YZrSbO6 (P-31c)

YZrSbO6 was modelled from LaZrSbO6 (P312; itself a constructed crystal) by replacing La by Y, then rearranging the Zr and Sb atoms into a pattern of space group P-31c.

Method
VASP relaxed the cell in HSE06, with PBE PAW potentials (O, Y_sv, Zr_sv, Sb_GW), a 520 eV cutoff, Gaussian smearing of 0.02 eV, 25% exact exchange screened at 0.2 1/Å, and energies, forces and stresses corrected to twice the k-points along each axis by r2SCAN's change. A copy was also relaxed with r2SCAN (VASP) and the machine-learned potential MACE-MPA-0.

Computing times, on virtual CPUs of a shared Intel Xeon server
Method | k-points | One run
HSE06 (VASP) | 4×4×2 | 34 min on 16 CPUs
r2SCAN (VASP) | 5×5×2 | 3.5 min on 2 CPUs
rSCAN (VASP) | 5×5×2 | 7.4 min on 1 CPU
v2-sregTM (VASP) | 5×5×2 | 3.8 min on 1 CPU
HSE12 (VASP) | 3×3×1 | 6.2 min on 6 CPUs
MACE-MPA-0 | n/a | under 1 s on 1 CPU
One run is the wall time to compute the 18-atom cell from scratch, at fixed geometry with those k-points, plus any analysis of its bands, orbitals and charges, which differs between methods. Semilocal runs correct the energies, forces and stresses of HSE06 (VASP) for a coarse k-mesh, and a single run's time leaves them out.

Spin-orbit coupling is left out of the properties listed below, though the crystal holds Sb. The HSE06 k-mesh is coarse, which can put its gap about 0.05 eV off.

Structure
The crystal is trigonal (P-31c). Its primitive cell in POSCAR format:
YZrSbO6
1.0
5.351 0 0
-2.6755 4.6341 0
0 0 9.6224
O Zr Sb Y
12 2 2 2
Direct
0.3691 0.0294 0.1373
0.3533 0.9977 0.6373
0.991 0.3601 0.1373
0.0226 0.3759 0.6373
0.6603 0.6512 0.1373
0.6445 0.667 0.6373
0.991 0.6512 0.3627
0.0226 0.667 0.8627
0.6603 0.0294 0.3627
0.6445 0.9977 0.8627
0.3691 0.3601 0.3627
0.3533 0.3759 0.8627
0.3401 0.6802 0.25
0.6734 0.3469 0.75
0.3401 0.6802 0.75
0.6734 0.3469 0.25
0.0068 0.0136 0
0.0068 0.0136 0.5

Stability
At 0 K, MACE-MPA-0 finds no imaginary vibration in a supercell of 72 atoms.

Properties
Method | Band gap (eV) | Formation energy (eV/atom) | Volume per atom (Å³) | Bulk modulus (GPa)
HSE06 | 5.48 | −2.834 | 13.26 | n/a
r2SCAN | 4.27 | −2.985 | 13.31 | n/a
MACE-MPA-0 | n/a | −2.825 | 13.71 | 131

In HSE06 the gap is direct in this ordered cell; the valence edge is mainly O p.